Relaxed surfaces of K2TiSeS2 (C2/c)

Miller indices refer to the conventional cell with roughly a = 7.5 Å, b = 15.3 Å, c = 6.6 Å, beta = 101.4°. A slab's termination, or an adsorbate's site, needn't be the most stable one. Unless it was free, the lattice is the bulk crystal's, which may come from another functional.

A (101) slab (24 K, 24 S, 12 Se and 12 Ti atoms), relaxed in r2SCAN+rVV10 with the first 24 atoms held:
72
Lattice="10.8963 0 0 0 15.0537 0 0 0 26.0599" pbc="T T F"
S 8.865 8.207 11.869
S 3.417 14.374 11.869
K 5.885 3.526 12.008
K 0.437 4.001 12.008
Ti 0.437 8.154 12.008
K 5.885 8.93 12.008
Se 0.437 10.558 12.008
Se 5.885 12.022 12.008
K 0.437 13.651 12.008
Ti 5.885 14.426 12.008
S 2.905 8.207 12.146
S 8.353 14.374 12.146
S 5.936 0.68 13.914
S 0.487 6.847 13.914
Ti 8.404 0.627 14.052
K 2.955 1.403 14.052
Se 8.404 3.032 14.052
Se 2.955 4.495 14.052
K 8.404 6.124 14.052
Ti 2.955 6.899 14.052
K 2.955 11.053 14.052
K 8.404 11.528 14.052
S 10.872 0.68 14.19
S 5.423 6.847 14.19
S 10.478 0.812 6.894
S 5.03 6.715 6.894
S 8.622 7.942 7.99
K 0.494 9.439 8.017
K 5.942 13.142 8.017
S 3.174 14.639 7.99
K 0.724 3.444 8.09
K 6.172 4.083 8.09
Ti 6.284 7.88 8.242
Ti 0.836 14.7 8.242
Se 5.389 10.021 8.725
Se 10.838 12.559 8.725
K 8.827 1.137 9.677
K 3.379 6.39 9.677
S 5.845 0.566 9.988
Ti 3.402 0.754 10.004
Se 3.467 3.175 9.958
Se 8.915 4.352 9.958
Ti 8.85 6.772 10.004
S 0.397 6.961 9.988
S 0.952 0.932 10.143
S 6.4 6.595 10.143
K 8.473 10.851 10.138
K 3.025 11.73 10.138
K 0.368 3.324 15.922
K 5.816 4.203 15.922
S 7.888 8.459 15.917
S 2.44 14.122 15.917
S 2.995 8.093 16.072
Ti 5.439 8.281 16.056
Se 5.373 10.702 16.102
Se 10.822 11.879 16.102
Ti 10.887 14.299 16.056
S 8.443 14.488 16.072
K 0.013 8.664 16.383
K 5.462 13.917 16.383
Se 3.451 2.495 17.335
Se 8.899 5.032 17.335
Ti 2.556 0.353 17.818
Ti 8.004 7.173 17.818
K 8.346 1.912 18.043
K 2.898 5.615 18.043
K 8.117 10.971 17.969
K 2.668 11.61 17.969
S 0.219 0.415 18.07
S 5.667 7.112 18.07
S 9.259 8.339 19.166
S 3.811 14.242 19.166
